Relaxed structures from a DFT study of interstitial Zn in HfZrO4 (P21)

They can include metastable forms and reference structures, such as a clean host or a free molecule. Learned potentials proposed many of the starting structures, and made any amorphous part.

A periodic cell (Hf16O64ZnZr16, charge -1, atomic moments summing to 0.8 μB), relaxed in r2SCAN:
97
Lattice="-0.0046 0 10.5321 10.0993 0 5.2652 -0.0023 10.1551 5.266" pbc="T T T"
O 2.107 0.599 2.002
Zr 1.163 2.453 2.41
O 2.893 3.168 3.333
O 0.184 1.262 3.879
O 5.229 1.259 3.896
O 0.182 6.363 3.878
O 0.193 3.821 4.052
O 2.842 5.775 4.535
O 2.86 0.72 4.599
O 7.823 0.733 4.573
Hf 3.885 2.533 5.099
Hf 1.158 5.081 5.42
O 2.224 3.3 5.957
O 7.25 3.266 5.973
O 2.19 8.303 5.971
O 4.851 6.345 6.449
O 4.821 1.273 6.499
O 9.648 1.154 6.583
O 4.875 3.811 6.659
O 7.109 0.648 7.24
O 2.132 0.669 7.2
O 2.148 5.766 7.178
O 7.187 5.753 7.2
Zr 1.17 2.505 7.624
Zr 6.245 2.542 7.716
Zr 1.196 7.614 7.736
Zr 6.207 7.592 7.744
Zr 3.86 0.009 8.104
Zr 3.842 5.063 8.074
Zr 8.925 5.082 8.067
Zr 3.867 10.151 8.092
O 2.982 3.211 8.643
O 7.968 3.212 8.588
O 2.887 8.344 8.617
O 7.925 8.28 8.622
O 0.047 1.227 9.072
O 5.228 6.329 9.14
O 0.152 6.369 9.149
O 5.288 1.274 9.181
O 5.328 3.819 9.325
O 0.165 8.881 9.339
O 5.233 8.876 9.338
O 0.284 3.834 9.355
O 7.922 5.794 9.842
O 2.787 5.932 9.769
O 2.963 0.592 9.879
O 7.894 0.709 9.864
Zn 1.514 2.505 10.268
Hf 8.943 2.54 10.35
Hf 4.086 2.555 10.397
Hf 3.857 7.624 10.37
Hf 8.921 7.61 10.39
Hf 6.263 5.081 10.723
Hf 1.156 10.149 10.688
Hf 6.187 10.135 10.737
Hf 1.136 0.004 10.767
Hf 1.164 5.269 10.758
O 7.283 3.249 11.244
O 7.226 8.329 11.239
O 2.161 8.358 11.223
O 2.577 3.776 11.372
O 9.879 1.261 11.709
O 4.835 6.308 11.704
O 9.9 6.339 11.747
O 4.855 1.261 11.785
O 9.896 3.817 11.906
O 4.831 8.857 11.947
O 5.017 3.787 11.971
O 9.912 8.845 11.959
O 7.175 0.688 12.468
O 7.229 5.779 12.463
O 2.128 5.96 12.483
Zr 6.187 7.587 13.01
Zr 1.147 7.707 13.042
Zr 6.285 2.527 13.06
Zr 3.764 4.989 13.238
Zr 8.93 5.076 13.342
Zr 8.866 10.133 13.373
O 7.987 3.252 13.904
O 2.88 8.332 13.882
O 7.901 8.281 13.884
O 5.187 6.304 14.354
O 5.242 3.786 14.6
O 0.159 8.895 14.627
O 5.251 8.859 14.598
O 7.878 5.815 15.107
Hf 3.851 7.588 15.604
Hf 8.883 7.626 15.625
Hf 8.913 2.482 15.667
Hf 6.192 5.07 15.956
Hf 6.205 10.128 15.985
O 7.229 8.347 16.521
O 9.843 6.403 17.042
O 9.953 3.848 17.181
O 4.85 8.873 17.208
O 9.884 8.909 17.196
Zr 8.858 10.125 18.588

A periodic cell (Hf16O64ZnZr16, charge -2), relaxed in r2SCAN:
97
Lattice="-0.0046 0 10.5321 10.0993 0 5.2652 -0.0023 10.1551 5.266" pbc="T T T"
O 2.131 0.657 1.927
Zr 1.175 2.512 2.451
Zr 3.865 0.013 2.825
O 2.915 3.24 3.315
O 0.162 1.279 3.857
O 5.216 1.316 3.9
O 0.225 6.352 3.86
O 0.243 3.83 4.02
O 2.845 0.72 4.535
O 2.862 5.842 4.534
O 7.898 0.698 4.581
Hf 3.915 2.56 5.093
Hf 6.211 0.012 5.437
Hf 1.225 5.066 5.414
O 7.239 3.178 5.944
O 2.212 3.256 5.932
O 2.253 8.351 5.924
O 9.923 1.274 6.439
O 4.838 1.273 6.468
O 4.74 6.329 6.505
O 4.897 3.79 6.667
O 2.109 0.694 7.132
O 7.188 0.619 7.212
O 2.159 5.708 7.175
O 7.105 5.512 7.365
Zr 1.174 2.493 7.71
Zr 1.237 7.588 7.666
Zr 6.257 7.554 7.653
Zr 6.321 2.515 7.751
Zr 3.825 0.026 8.003
Zr 3.902 5.07 8.04
Zr 8.952 5.1 8.048
O 3.023 8.25 8.517
O 7.971 8.213 8.532
O 2.866 3.237 8.568
O 8.015 3.306 8.568
O 0.176 1.236 9.097
O 5.087 1.332 9.085
O 0.2 6.27 9.089
O 5.272 6.359 9.121
O 0.487 8.741 9.172
O 0.235 3.757 9.29
O 5.261 3.817 9.326
O 5.279 8.923 9.3
O 7.573 1.151 9.718
O 2.811 0.741 9.8
O 2.882 5.776 9.82
O 7.962 5.79 9.865
Hf 3.823 2.6 10.318
Hf 8.921 2.64 10.312
Hf 3.919 7.623 10.314
Hf 8.951 7.598 10.366
Hf 1.13 10.059 10.628
Hf 5.986 0.192 10.689
Hf 1.169 5.057 10.661
Hf 6.237 5.107 10.686
O 2.164 3.261 11.21
O 2.272 8.315 11.203
O 7.235 8.323 11.168
O 7.287 3.387 11.257
O 9.733 1.194 11.673
O 9.933 6.317 11.703
O 4.867 6.377 11.721
O 4.689 1.362 11.769
O 9.953 3.76 11.886
O 4.848 3.858 11.889
O 4.867 8.902 11.9
O 9.928 8.861 11.887
O 2.165 5.749 12.426
O 7.002 0.811 12.544
O 7.189 5.777 12.465
Zr 6.215 2.606 13.02
Zr 1.24 7.596 13.002
Zr 6.227 7.635 12.964
Zr 8.92 5.012 13.262
Zr 3.882 5.09 13.319
Zr 8.929 10.03 13.408
O 8.027 8.117 13.748
O 7.998 3.139 13.815
O 2.935 8.326 13.856
O 5.234 6.379 14.373
O 5.258 3.874 14.607
O 0.184 8.867 14.604
O 5.287 8.954 14.558
O 8.046 5.478 15.059
Hf 8.896 7.446 15.532
Hf 8.935 2.526 15.607
Hf 3.944 7.636 15.604
Hf 1.142 10.151 15.949
Hf 6.29 5.16 16.015
Zn 8.47 9.865 16.045
O 6.998 7.302 16.284
O 9.904 6.319 16.986
O 4.958 8.922 17.131
O 9.916 3.798 17.169
O 10.08 8.845 17.255
Zr 8.824 10.102 18.622

A periodic cell (Hf16O64ZnZr16, charge -2), relaxed in r2SCAN:
97
Lattice="-0.0046 0 10.5321 10.0993 0 5.2652 -0.0023 10.1551 5.266" pbc="T T T"
O 2.086 0.621 2.002
Zr 1.125 2.493 2.411
Zr 3.858 0.036 2.812
O 2.883 3.183 3.325
O 0.17 1.291 3.896
O 5.22 1.289 3.885
O 0.174 6.394 3.876
O 0.173 3.853 4.067
O 2.84 5.785 4.535
O 2.854 0.742 4.604
O 7.809 0.751 4.568
Hf 3.878 2.567 5.091
Hf 1.149 0.032 5.429
Hf 1.159 5.099 5.427
Hf 6.182 0.012 5.466
O 2.207 3.308 5.937
O 7.24 3.3 5.978
O 2.173 8.295 5.959
O 4.856 6.388 6.429
O 4.81 1.303 6.486
O 9.62 1.173 6.595
O 4.884 3.859 6.612
O 2.129 0.678 7.231
O 7.093 0.673 7.24
O 2.142 5.79 7.173
O 7.18 5.793 7.195
Zr 1.227 2.532 7.698
Zr 6.226 2.582 7.716
Zr 1.189 7.634 7.733
Zr 6.206 7.631 7.731
Zr 3.863 5.103 8.046
Zr 3.874 0 8.091
Zr 8.858 0.008 8.108
Zr 8.907 5.116 8.076
O 3.094 3.273 8.476
O 7.956 3.238 8.597
O 7.927 8.311 8.613
O 2.886 8.373 8.598
O 0.025 1.26 9.089
O 0.14 6.391 9.14
O 5.229 6.369 9.133
O 5.273 1.289 9.159
O 5.329 3.844 9.304
O 0.166 8.911 9.339
O 5.228 8.91 9.326
O 0.299 3.856 9.373
O 7.904 5.832 9.849
O 2.771 5.977 9.754
O 3.038 0.43 9.905
O 7.882 0.739 9.87
Zn 1.475 2.519 10.321
Hf 3.963 2.542 10.329
Hf 8.943 2.567 10.367
Hf 8.921 7.639 10.387
Hf 3.848 7.653 10.354
Hf 6.173 0.019 10.708
Hf 6.236 5.089 10.708
Hf 1.16 0.023 10.752
Hf 1.158 5.304 10.759
O 2.155 8.395 11.212
O 7.226 8.358 11.231
O 7.289 3.289 11.253
O 2.547 3.843 11.379
O 9.886 1.298 11.729
O 4.826 6.335 11.687
O 9.89 6.361 11.742
O 4.826 1.298 11.774
O 9.916 3.835 11.936
O 4.834 8.874 11.93
O 9.914 8.871 11.95
O 4.992 3.816 11.951
O 7.162 0.721 12.458
O 7.222 5.795 12.461
O 2.114 6.001 12.483
Zr 6.255 2.565 13.035
Zr 6.191 7.597 12.998
Zr 1.133 7.738 13.031
Zr 3.743 5.001 13.214
Zr 8.851 0.015 13.32
Zr 8.923 5.082 13.34
O 2.899 8.302 13.842
O 7.972 3.274 13.909
O 7.908 8.302 13.869
O 5.178 6.319 14.337
O 5.236 3.812 14.576
O 0.162 8.927 14.616
O 5.28 8.862 14.578
O 7.871 5.855 15.104
Hf 3.844 7.619 15.582
Hf 8.875 7.659 15.618
Hf 8.91 2.507 15.681
Hf 6.185 5.098 15.936
O 7.225 8.388 16.512
O 9.836 6.448 17.038
O 9.903 3.906 17.203
O 4.844 8.907 17.197
O 9.873 8.95 17.189

A periodic cell (Hf32O128ZnZr32, charge +2), relaxed in r2SCAN:
193
Lattice="10.1016 -10.1551 -0.0009 -10.1016 -10.1551 0.0009 -10.097 0 -10.5312" pbc="T T T"
Hf -13.982 -15.215 -10.368
Hf -13.936 -10.184 -10.364
Hf -8.915 -10.154 -10.383
Hf -3.882 -10.159 -10.375
Hf -8.915 -5.08 -10.379
Hf -13.943 -5.046 -10.366
Hf -8.947 -15.128 -10.336
Hf -18.991 -10.361 -10.292
O -12.948 -6.879 -9.857
O -7.889 -6.88 -9.858
O -7.75 -16.964 -9.758
O -12.948 -11.963 -9.836
O -7.899 -11.969 -9.845
O -2.831 -11.942 -9.83
O -2.852 -6.851 -9.836
O -7.874 -1.884 -9.791
O -10.202 -19.038 -9.435
O -10.279 -8.881 -9.363
O -5.239 -13.961 -9.339
O -10.313 -13.938 -9.326
O -15.301 -8.889 -9.332
O -5.224 -8.88 -9.342
O -10.283 -3.811 -9.336
O -5.242 -3.804 -9.335
O -10.277 -6.348 -9.155
O -10.213 -16.501 -9.121
O -5.176 -16.493 -9.138
O -0.156 -11.456 -9.09
O -15.327 -11.425 -9.137
O -10.274 -11.416 -9.149
O -5.221 -11.421 -9.141
O -5.222 -6.34 -9.145
O -2.844 -9.414 -8.652
O -7.932 -19.64 -8.582
O -12.991 -14.534 -8.614
O -7.936 -14.496 -8.618
O -2.873 -14.508 -8.631
O -7.93 -9.456 -8.634
O -12.974 -9.448 -8.624
O -7.951 -4.411 -8.6
Zr -13.963 -12.695 -8.057
Zr -8.917 -12.67 -8.063
Zr -3.868 -12.682 -8.069
Zr -13.937 -7.619 -8.052
Zr -8.902 -7.608 -8.091
Zr -3.862 -7.601 -8.072
Zr -8.905 -17.784 -8.001
Zr -8.892 -2.58 -8.009
Zr -11.271 -10.153 -7.762
Zr -6.229 -10.148 -7.755
Zr -11.27 -5.069 -7.764
Zr -11.28 -15.238 -7.741
Zr -6.229 -15.22 -7.737
Zr -16.318 -10.157 -7.719
Zr -1.195 -10.165 -7.73
Zr -6.226 -5.077 -7.747
O -7.194 -17.06 -7.189
O -12.254 -11.994 -7.199
O -7.211 -11.971 -7.189
O -2.16 -11.974 -7.185
O -12.241 -6.898 -7.223
O -7.17 -6.927 -7.223
O -2.137 -6.923 -7.209
O -7.195 -1.828 -7.179
O -9.912 -13.976 -6.68
O -4.865 -13.963 -6.684
O -14.963 -8.884 -6.672
O -9.913 -8.894 -6.722
O -4.85 -8.885 -6.687
O 0.171 -8.899 -6.694
O -9.93 -3.813 -6.662
O -4.866 -3.81 -6.663
O -9.892 -16.517 -6.461
O -4.843 -16.496 -6.482
O -14.943 -11.423 -6.467
O -9.907 -11.439 -6.483
O -4.85 -11.423 -6.474
O 0.198 -11.437 -6.453
O -9.886 -6.342 -6.503
O -4.829 -6.345 -6.483
O -7.241 -14.492 -5.984
O -2.197 -14.49 -5.986
O -12.308 -9.405 -6.001
O -7.238 -9.408 -5.997
O -2.2 -9.424 -5.978
O 2.852 -9.405 -5.967
O -7.263 -4.314 -5.99
O -2.197 -4.346 -5.976
Hf -11.296 -7.614 -5.499
Hf -6.174 -7.626 -5.48
Hf -6.211 -17.768 -5.437
Hf -11.279 -12.709 -5.449
Hf -6.212 -12.698 -5.447
Hf -1.184 -12.689 -5.427
Hf -1.169 -7.622 -5.444
Hf -6.212 -2.536 -5.437
Hf -8.901 -10.198 -5.16
Hf -8.918 -15.233 -5.106
Hf -3.868 -15.229 -5.114
Hf -13.967 -10.155 -5.105
Hf -3.873 -10.161 -5.107
Hf 1.187 -10.167 -5.099
Hf -3.876 -5.066 -5.1
Hf -8.947 -5.028 -5.145
O -7.873 -6.837 -4.658
O -2.854 -17.038 -4.593
O -7.89 -11.97 -4.574
O -2.857 -11.951 -4.568
O 2.205 -11.966 -4.565
O -2.849 -6.875 -4.589
O 2.215 -6.87 -4.573
O -2.836 -1.796 -4.568
O -10.269 -8.889 -4.17
O -5.232 -13.956 -4.076
O -0.197 -13.947 -4.064
O -5.233 -8.885 -4.081
O -0.182 -8.885 -4.089
O 4.87 -8.882 -4.073
O -5.259 -3.811 -4.061
O -0.189 -3.807 -4.077
O -5.225 -16.497 -3.879
O -0.218 -16.481 -3.942
O -10.263 -11.423 -3.87
O -5.243 -11.414 -3.86
O -0.178 -11.421 -3.863
O 4.881 -11.424 -3.873
O -5.245 -6.353 -3.876
O -0.175 -6.347 -3.879
O -2.862 -19.588 -3.368
O 2.141 -14.559 -3.358
O -7.933 -14.517 -3.356
O -2.88 -14.524 -3.354
O 2.165 -9.456 -3.351
O -7.919 -9.437 -3.414
O -2.886 -9.445 -3.36
O -2.892 -4.373 -3.354
Zr -8.925 -7.605 -3.113
Zr -3.872 -17.761 -2.822
Zr -8.912 -12.695 -2.808
Zr -3.864 -12.679 -2.809
Zr 1.189 -12.683 -2.803
Zr -3.833 -7.605 -2.841
Zr 1.195 -7.61 -2.813
Zr -3.868 -2.534 -2.804
Zr -6.23 -15.231 -2.481
Zr -1.195 -15.212 -2.472
Zr -11.287 -10.171 -2.503
Zr -6.231 -10.136 -2.489
Zr -1.17 -10.139 -2.481
Zr 3.875 -10.15 -2.478
Zr -6.245 -5.061 -2.485
Zr -1.168 -5.075 -2.491
O -2.148 -17.052 -1.939
O -2.158 -11.982 -1.93
O 2.902 -11.996 -1.934
O -7.24 -11.923 -1.889
O -7.243 -6.996 -1.911
O -2.141 -6.916 -1.948
O 2.909 -6.912 -1.939
O -2.16 -1.825 -1.93
O -9.924 -8.848 -1.532
O -4.866 -13.951 -1.41
O 0.185 -13.96 -1.393
O -4.862 -8.873 -1.403
O 0.192 -8.883 -1.424
O 5.249 -8.885 -1.418
O -4.875 -3.807 -1.413
O 0.188 -3.807 -1.417
O -4.84 -16.493 -1.215
O 0.222 -16.504 -1.17
O -9.924 -11.431 -1.189
O -4.853 -11.408 -1.22
O 0.202 -11.421 -1.218
O 5.252 -11.424 -1.207
O -4.811 -6.319 -1.24
O 0.207 -6.341 -1.22
O -2.198 -14.488 -0.714
O 2.847 -14.503 -0.719
O -2.192 -9.422 -0.714
O 2.866 -9.418 -0.714
O 7.903 -9.414 -0.726
O -2.191 -4.33 -0.721
O 2.858 -4.327 -0.717
Zn 1.513 -17.963 -0.565
O -7.291 -9.379 -0.646
Hf -1.282 -17.796 -0.182
Hf -6.184 -12.706 -0.189
Hf -1.175 -12.675 -0.186
Hf 3.88 -12.696 -0.183
Hf -1.162 -7.614 -0.189
Hf 3.889 -7.615 -0.185
Hf -1.186 -2.561 -0.178
Hf -5.986 -7.58 -0.143

A periodic cell (Hf32O128ZnZr32), relaxed in r2SCAN:
193
Lattice="10.1016 -10.1551 -0.0009 -10.1016 -10.1551 0.0009 -10.097 0 -10.5312" pbc="T T T"
Hf -13.967 -15.222 -10.352
Hf -13.946 -10.17 -10.354
Hf -8.919 -10.121 -10.373
Hf -8.911 -5.064 -10.363
Hf -8.921 -15.035 -10.32
Hf -19.063 -10.153 -10.289
Hf -3.88 -10.15 -10.346
Hf -13.918 -5.047 -10.344
O -12.956 -11.956 -9.827
O -2.851 -11.954 -9.832
O -7.911 -11.913 -9.845
O -12.907 -6.881 -9.838
O -7.884 -6.863 -9.833
O -2.826 -6.873 -9.818
O -7.884 -1.814 -9.814
O -7.498 -16.544 -9.698
O -5.249 -13.98 -9.374
O -10.331 -13.89 -9.306
O -15.316 -8.888 -9.292
O -10.281 -8.851 -9.334
O -5.265 -8.869 -9.332
O -10.281 -3.803 -9.331
O -5.238 -3.797 -9.333
O -10.211 -16.455 -9.153
O -0.449 -8.986 -9.213
O -5.065 -16.508 -9.095
O -0.179 -11.453 -9.108
O -15.319 -11.421 -9.116
O -10.296 -11.371 -9.143
O -5.251 -11.427 -9.127
O -10.262 -6.326 -9.129
O -5.212 -6.336 -9.123
O -12.99 -14.53 -8.598
O -2.863 -14.503 -8.617
O -7.947 -14.337 -8.601
O -12.977 -9.451 -8.609
O -2.985 -9.497 -8.556
O -7.943 -9.439 -8.607
O -7.936 -4.375 -8.599
O -7.992 -19.714 -8.518
Zr -8.932 -17.858 -8.116
Zr -13.96 -12.691 -8.05
Zr -3.891 -12.697 -8.063
Zr -8.902 -7.591 -8.067
Zr -3.854 -7.615 -8.058
Zr -8.901 -2.523 -8.062
Zr -8.937 -12.596 -8.045
Zr -13.914 -7.626 -8.012
Zr -6.317 -15.306 -7.825
Zr -11.264 -15.222 -7.729
Zr -16.325 -10.168 -7.704
Zr -1.226 -10.166 -7.686
Zr -11.276 -10.124 -7.732
Zr -6.229 -10.127 -7.733
Zr -6.223 -5.064 -7.734
Zr -11.257 -5.044 -7.741
O -7.215 -17.128 -7.195
O -12.257 -11.972 -7.186
O -2.177 -12.024 -7.174
O -7.231 -11.922 -7.166
O -12.225 -6.883 -7.196
O -7.185 -6.903 -7.188
O -2.142 -6.909 -7.197
O -7.189 -1.849 -7.173
O -4.902 -13.986 -6.72
O -9.921 -13.932 -6.668
O -14.961 -8.892 -6.65
O -9.915 -8.868 -6.687
O -9.912 -3.794 -6.66
O -4.864 -3.802 -6.657
O -4.876 -8.871 -6.649
O 0.184 -8.878 -6.632
O -9.917 -16.474 -6.463
O -4.865 -16.512 -6.461
O -14.947 -11.421 -6.455
O -9.927 -11.397 -6.461
O -4.857 -11.425 -6.464
O -9.879 -6.328 -6.474
O -4.836 -6.335 -6.459
O 0.186 -11.422 -6.449
O -7.254 -14.517 -6.005
O -2.197 -14.5 -5.965
O -12.317 -9.378 -5.981
O -7.251 -9.381 -5.969
O -7.245 -4.33 -5.964
O -2.203 -4.324 -5.967
O -2.22 -9.394 -5.948
O 2.873 -9.438 -5.934
Hf -6.228 -12.715 -5.464
Hf -11.278 -7.593 -5.457
Hf -6.227 -17.769 -5.43
Hf -11.279 -12.689 -5.432
Hf -1.182 -12.693 -5.424
Hf -6.192 -7.606 -5.444
Hf -1.152 -7.6 -5.441
Hf -6.221 -2.53 -5.426
Hf -8.928 -15.22 -5.108
Hf -3.892 -15.23 -5.122
Hf -8.903 -10.169 -5.12
Hf -3.893 -10.154 -5.084
Hf -13.982 -10.136 -5.091
Hf 1.17 -10.144 -5.091
Hf -3.872 -5.06 -5.091
Hf -8.934 -5.033 -5.116
O -2.852 -17.025 -4.574
O -7.9 -11.967 -4.579
O 2.198 -11.96 -4.563
O -2.847 -11.939 -4.559
O -2.846 -6.857 -4.573
O 2.204 -6.862 -4.569
O -7.881 -6.845 -4.573
O -2.839 -1.776 -4.556
O -5.236 -13.952 -4.086
O -0.189 -13.944 -4.057
O -10.281 -8.877 -4.128
O -0.198 -8.869 -4.056
O 4.864 -8.864 -4.055
O -5.256 -3.801 -4.051
O -0.196 -3.794 -4.063
O -5.242 -8.867 -4.049
O -5.223 -16.486 -3.855
O -0.209 -16.478 -3.906
O -10.272 -11.414 -3.864
O -5.238 -11.413 -3.858
O -0.174 -11.411 -3.852
O 4.873 -11.409 -3.863
O -0.176 -6.332 -3.865
O -5.245 -6.337 -3.846
O -2.889 -19.577 -3.353
O -7.934 -14.512 -3.352
O -2.885 -14.518 -3.351
O -7.938 -9.444 -3.368
O 2.155 -14.534 -3.347
O -2.893 -9.437 -3.34
O 2.158 -9.43 -3.344
O -2.891 -4.361 -3.342
Zr -8.945 -7.613 -2.973
Zr -3.854 -17.739 -2.791
Zr -8.909 -12.673 -2.791
Zr -3.876 -12.672 -2.805
Zr 1.198 -12.663 -2.791
Zr -3.828 -7.593 -2.827
Zr 1.194 -7.591 -2.803
Zr -3.871 -2.519 -2.793
Zr -6.229 -15.209 -2.471
Zr -1.2 -15.202 -2.459
Zr -11.31 -10.173 -2.49
Zr -1.174 -10.128 -2.471
Zr 3.874 -10.115 -2.47
Zr -1.165 -5.051 -2.473
Zr -6.239 -5.044 -2.461
Zr -6.234 -10.125 -2.435
O -2.128 -17.037 -1.909
O -7.197 -11.982 -1.928
O -2.165 -11.969 -1.926
O 2.895 -11.934 -1.933
O -2.135 -6.905 -1.934
O 2.905 -6.891 -1.927
O -2.159 -1.837 -1.917
O -7.248 -7.011 -1.812
O -9.989 -8.882 -1.51
O -4.863 -13.947 -1.408
O 0.164 -13.921 -1.392
O -4.8 -8.85 -1.371
O 0.194 -8.865 -1.41
O 5.237 -8.861 -1.404
O -4.873 -3.791 -1.415
O 0.196 -3.79 -1.402
O -4.838 -16.481 -1.196
O 0.285 -16.465 -1.202
O -9.911 -11.405 -1.189
O -4.841 -11.406 -1.201
O 0.198 -11.396 -1.206
O 5.249 -11.403 -1.202
O -4.813 -6.3 -1.213
O 0.212 -6.324 -1.206
O 2.81 -14.374 -0.774
O -2.199 -14.473 -0.699
O -7.167 -9.487 -0.659
O -2.172 -9.427 -0.687
O 2.854 -9.385 -0.706
O 7.871 -9.41 -0.703
O -2.174 -4.326 -0.707
O 2.861 -4.325 -0.699
Zn 1.533 -17.805 -0.26
Hf -6.22 -12.676 -0.17
Hf 3.876 -12.658 -0.174
Hf -1.187 -12.648 -0.183
Hf -1.149 -7.602 -0.174
Hf 3.889 -7.597 -0.173
Hf -1.161 -2.52 -0.157
Hf -1.179 -17.806 -0.146
Hf -5.97 -7.58 -0.125

A periodic cell (Hf32O128ZnZr32, charge -2), relaxed in r2SCAN:
193
Lattice="10.1016 -10.1551 -0.0009 -10.1016 -10.1551 0.0009 -10.097 0 -10.5312" pbc="T T T"
Hf -13.972 -15.219 -10.359
Hf -8.935 -15.204 -10.373
Hf -19.064 -10.205 -10.354
Hf -13.937 -10.184 -10.384
Hf -8.927 -10.12 -10.362
Hf -3.872 -10.134 -10.367
Hf -8.926 -5.061 -10.359
Hf -13.98 -5.082 -10.345
O -8.049 -16.992 -9.996
O -2.863 -11.951 -9.859
O -2.87 -6.885 -9.852
O -7.954 -1.903 -9.899
O -12.949 -11.982 -9.833
O -7.887 -11.895 -9.846
O -7.901 -6.86 -9.833
O -12.97 -6.846 -9.808
O -15.21 -8.9 -9.426
O -10.306 -13.933 -9.329
O -5.219 -13.917 -9.328
O -10.294 -8.857 -9.326
O -5.248 -8.863 -9.336
O -0.25 -8.886 -9.345
O -10.301 -3.811 -9.346
O -5.251 -3.798 -9.332
O -10.344 -16.47 -9.18
O -0.262 -11.454 -9.172
O -5.374 -16.471 -9.128
O -15.347 -11.419 -9.142
O -10.273 -11.399 -9.133
O -5.23 -11.391 -9.131
O -10.29 -6.332 -9.128
O -5.239 -6.329 -9.131
O -7.886 -14.39 -8.686
O -13.013 -14.534 -8.603
O -2.888 -14.493 -8.602
O -12.945 -9.494 -8.601
O -2.906 -9.466 -8.598
O -7.942 -9.418 -8.612
O -7.955 -4.375 -8.599
O -8.184 -19.987 -8.512
Zr -8.99 -17.828 -8.105
Zn -6.506 -17.782 -8.104
Zr -13.975 -12.671 -8.055
Zr -8.904 -12.654 -8.071
Zr -3.841 -12.632 -8.084
Zr -8.921 -7.586 -8.065
Zr -3.873 -7.597 -8.07
Zr -8.919 -2.489 -8.084
Zr -13.987 -7.671 -8.023
Zr -11.289 -15.229 -7.739
Zr -6.236 -15.015 -7.657
Zr -16.343 -10.128 -7.718
Zr -11.265 -10.146 -7.705
Zr -6.229 -10.107 -7.742
Zr -1.16 -10.137 -7.737
Zr -11.295 -5.067 -7.724
Zr -6.239 -5.056 -7.735
O -12.24 -12.002 -7.194
O -2.143 -11.974 -7.191
O -7.181 -11.929 -7.198
O -7.198 -6.909 -7.198
O -2.193 -6.92 -7.193
O -7.205 -1.891 -7.179
O -12.254 -6.889 -7.147
O -7.548 -16.517 -6.977
O -9.898 -13.978 -6.721
O -9.882 -8.867 -6.661
O -4.871 -8.845 -6.669
O -9.915 -3.791 -6.681
O -4.865 -3.806 -6.67
O -4.821 -13.859 -6.629
O 0.185 -8.89 -6.62
O -14.958 -11.442 -6.465
O -9.87 -11.427 -6.458
O 0.193 -11.418 -6.464
O -4.828 -11.349 -6.476
O -14.703 -8.972 -6.487
O -9.892 -6.33 -6.475
O -4.861 -6.325 -6.464
O -4.854 -16.401 -6.443
O 0.07 -6.341 -6.44
O -2.188 -14.476 -5.95
O -7.242 -9.401 -5.955
O -2.201 -9.409 -5.977
O -7.236 -4.358 -5.953
O -2.203 -4.334 -5.972
O -7.248 -14.261 -5.935
O -12.191 -9.473 -5.904
O 2.894 -9.452 -5.906
Hf -6.15 -17.818 -5.482
Hf -11.242 -12.721 -5.446
Hf -1.17 -12.681 -5.438
Hf -6.188 -12.579 -5.409
Hf -11.28 -7.607 -5.439
Hf -6.227 -7.592 -5.435
Hf -1.19 -7.615 -5.423
Hf -6.222 -2.535 -5.445
Hf -8.814 -15.335 -5.204
Hf -3.875 -15.198 -5.08
Hf -13.934 -10.181 -5.05
Hf -8.927 -10.128 -5.087
Hf -3.863 -10.114 -5.094
Hf 1.176 -10.148 -5.09
Hf -8.932 -5.061 -5.108
Hf -3.876 -5.065 -5.104
O -2.844 -17.019 -4.553
O 2.2 -11.961 -4.569
O -2.843 -11.931 -4.565
O -7.915 -6.865 -4.579
O -2.856 -6.862 -4.559
O -2.825 -1.852 -4.561
O -7.866 -11.872 -4.533
O 2.244 -6.94 -4.538
O -5.244 -13.912 -4.057
O -0.192 -13.942 -4.071
O -5.244 -8.86 -4.079
O -5.242 -3.801 -4.064
O -0.144 -3.834 -4.123
O -10.286 -8.865 -4.044
O -0.201 -8.881 -4.05
O 4.853 -8.87 -4.009
O -0.195 -16.479 -3.889
O -10.276 -11.428 -3.868
O -5.205 -11.379 -3.853
O -0.178 -11.412 -3.861
O 4.885 -11.42 -3.855
O -0.147 -6.357 -3.857
O -5.236 -6.33 -3.867
O -5.202 -16.467 -3.848
O -7.932 -14.558 -3.373
O -2.876 -19.591 -3.325
O -2.891 -14.492 -3.33
O 2.152 -14.519 -3.348
O 2.135 -9.479 -3.313
O -7.944 -9.412 -3.328
O -2.881 -9.422 -3.343
O -2.886 -4.381 -3.341
Zr -3.873 -17.747 -2.793
Zr -8.912 -12.718 -2.836
Zr -3.86 -12.665 -2.789
Zr 1.194 -12.669 -2.802
Zr -8.943 -7.579 -2.805
Zr -3.883 -7.593 -2.79
Zr 1.2 -7.608 -2.791
Zr -3.862 -2.539 -2.793
Zr -6.227 -15.213 -2.476
Zr -1.18 -15.204 -2.478
Zr -11.269 -10.143 -2.461
Zr -6.255 -10.148 -2.476
Zr -1.168 -10.122 -2.468
Zr 3.876 -10.13 -2.464
Zr -6.235 -5.056 -2.47
Zr -1.164 -5.085 -2.5
O -7.207 -6.906 -1.967
O -2.165 -17.042 -1.926
O -7.202 -12.004 -1.943
O -2.159 -11.954 -1.913
O 2.901 -11.979 -1.93
O -2.156 -6.907 -1.923
O 2.903 -6.9 -1.917
O -2.165 -1.825 -1.927
O -4.901 -8.888 -1.454
O -4.864 -13.951 -1.398
O 0.17 -13.93 -1.414
O -9.922 -8.867 -1.397
O 0.178 -8.864 -1.388
O 5.24 -8.87 -1.384
O -4.873 -3.799 -1.401
O 0.168 -3.812 -1.43
O 0.171 -16.456 -1.257
O -4.854 -16.486 -1.197
O -9.916 -11.44 -1.225
O -4.856 -11.419 -1.21
O 0.201 -11.398 -1.202
O 5.24 -11.409 -1.196
O -4.857 -6.339 -1.201
O 0.191 -6.336 -1.189
O -2.199 -14.479 -0.699
O 2.841 -14.464 -0.731
O -7.267 -9.449 -0.654
O -2.198 -9.386 -0.706
O 2.849 -9.387 -0.704
O 7.9 -9.405 -0.707
O -2.223 -4.349 -0.708
O 2.852 -4.347 -0.71
Hf -1.174 -17.737 -0.186
Hf -6.226 -12.695 -0.174
Hf -1.161 -12.681 -0.168
Hf 3.868 -12.678 -0.17
Hf -6.285 -7.637 -0.22
Hf -1.19 -7.587 -0.153
Hf 3.878 -7.593 -0.168
Hf -1.188 -2.553 -0.182
